Relaxed point defects in Zr6CN (P-31c)

Each is one defect in a periodic cell, named by the atoms that it adds and removes. Nearby atoms may have rearranged, and its site needn't be the most stable one. Unless it was free, the lattice is the bulk crystal's, which may come from another functional.

Si in place of one Zr atom (C6N6SiZr35), relaxed in r2SCAN:
48
Lattice="-8.5726 -4.9494 0 8.5726 -4.9494 0 17.1453 0 10.5899" pbc="T T T"
N -2.878 -5.011 0.036
Zr 4.883 -8.242 1.313
Zr 7.62 -6.577 1.287
Zr 1.821 -6.549 1.274
Zr -0.999 -4.986 1.286
Zr 4.712 -4.999 1.251
Zr 10.339 -5.01 1.327
Zr 2.036 -3.323 1.313
Zr 4.755 -1.631 1.373
Si -0.839 -7.852 1.596
C 5.753 -6.508 2.601
C 2.841 -1.616 2.623
C -0.007 -6.5 2.694
Zr 3.868 -6.479 3.933
Zr 6.769 -4.94 3.918
Zr 6.553 -8.21 3.972
Zr 9.555 -6.55 3.986
Zr 1.009 -5.013 4.008
Zr 12.414 -4.978 3.967
Zr 3.685 -3.266 3.996
Zr 9.424 -3.31 3.953
Zr 6.677 -1.571 4.02
N 2.884 -4.959 5.288
N 8.589 -4.951 5.281
N 14.268 -4.929 5.293
Zr 10.436 -8.361 6.605
Zr 7.69 -6.58 6.585
Zr 13.421 -6.577 6.633
Zr 4.748 -4.874 6.583
Zr 10.426 -4.871 6.605
Zr 16.137 -4.871 6.59
Zr 7.581 -3.373 6.611
Zr 13.272 -3.383 6.608
Zr 10.576 -1.661 6.601
C 17.108 -3.307 7.916
C 14.287 -8.239 7.956
C 11.393 -3.311 7.974
Zr 9.543 -6.663 9.198
Zr 12.416 -8.367 9.264
Zr 6.724 -4.899 9.277
Zr 12.422 -4.896 9.302
Zr 18.148 -4.866 9.274
Zr 15.257 -3.466 9.262
Zr 9.514 -3.428 9.342
Zr 12.304 -1.675 9.283
Zr 15.2 -6.696 9.361
N 17.154 -0.262 10.451
N 20.001 -4.988 10.587

Si in place of one C atom (C5N6SiZr36), relaxed in r2SCAN:
48
Lattice="-8.5726 -4.9494 0 8.5726 -4.9494 0 17.1453 0 10.5899" pbc="T T T"
Zr 2.073 -6.611 1.14
Zr -1.026 -4.798 1.14
Zr 7.526 -3.439 1.14
Zr 4.831 -8.215 1.291
Zr 7.557 -6.557 1.291
Zr 4.757 -5.026 1.291
Zr 10.383 -5.033 1.358
Zr 2.025 -3.34 1.358
Zr 4.737 -1.525 1.358
Si 0 -6.599 2.647
C 2.858 -1.65 2.64
C 5.715 -6.599 2.655
Zr 6.547 -8.289 3.937
Zr 3.835 -6.475 3.937
Zr 6.763 -5.033 3.937
Zr 9.589 -6.557 4.004
Zr 12.388 -5.026 4.004
Zr 3.741 -3.266 4.004
Zr 1.026 -4.798 4.155
Zr 9.619 -3.439 4.155
Zr 6.5 -1.662 4.155
N 8.565 -4.99 5.322
N 2.897 -4.936 5.322
N 14.256 -4.922 5.322
Zr 7.705 -6.621 6.575
Zr 4.739 -4.865 6.575
Zr 16.146 -4.877 6.609
Zr 7.581 -3.376 6.609
Zr 13.274 -3.363 6.575
Zr 10.564 -1.645 6.609
Zr 10.468 -8.321 6.67
Zr 13.402 -6.572 6.67
Zr 10.42 -4.905 6.67
C 14.295 -8.245 7.942
C 11.423 -3.296 7.942
C 17.145 -3.307 7.942
Zr 6.725 -4.905 9.214
Zr 15.25 -3.371 9.214
Zr 12.316 -1.622 9.214
Zr 12.444 -8.312 9.31
Zr 9.44 -6.621 9.31
Zr 15.154 -6.595 9.276
Zr 12.407 -4.865 9.31
Zr 18.145 -4.877 9.276
Zr 9.564 -3.376 9.276
N 14.248 -4.936 10.563
N 20.034 -4.922 10.563
N 17.153 -0.041 10.563

Si in place of one N atom (C6N5SiZr36), relaxed in r2SCAN:
48
Lattice="-8.5726 -4.9494 0 8.5726 -4.9494 0 17.1453 0 10.5899" pbc="T T T"
N 2.858 -4.949 0.026
Si 0 0 0
Zr 4.893 -8.267 1.304
Zr 1.831 -6.512 1.291
Zr -1.033 -5.053 1.304
Zr 4.724 -5.057 1.291
Zr 2.017 -3.279 1.291
Zr 4.713 -1.528 1.304
Zr 7.596 -6.795 1.495
Zr 10.659 -4.873 1.495
Zr 7.463 -3.181 1.495
C 0.003 -6.582 2.675
C 5.698 -6.605 2.675
C 2.871 -1.661 2.675
Zr 3.805 -6.568 3.945
Zr 0.982 -4.961 3.945
Zr 3.785 -3.319 3.945
Zr 6.575 -8.274 4.035
Zr 9.609 -6.497 4.021
Zr 6.714 -5.074 4.021
Zr 12.451 -5.017 4.035
Zr 9.394 -3.278 4.021
Zr 6.692 -1.557 4.035
N 2.858 -4.949 5.225
N 8.573 -4.949 5.295
N 14.288 -4.949 5.365
Zr 10.453 -8.342 6.555
Zr 7.751 -6.621 6.569
Zr 13.36 -6.579 6.645
Zr 4.694 -4.881 6.555
Zr 16.163 -4.938 6.645
Zr 10.431 -4.825 6.569
Zr 7.536 -3.402 6.569
Zr 13.34 -3.331 6.645
Zr 10.571 -1.625 6.555
C 14.274 -8.238 7.915
C 11.447 -3.294 7.915
C 17.142 -3.317 7.915
Zr 9.682 -6.718 9.095
Zr 6.486 -5.026 9.095
Zr 9.55 -3.104 9.095
Zr 12.432 -8.371 9.285
Zr 15.128 -6.62 9.299
Zr 12.421 -4.842 9.299
Zr 18.178 -4.846 9.285
Zr 15.314 -3.387 9.299
Zr 12.253 -1.632 9.285
N 14.288 -4.949 10.564
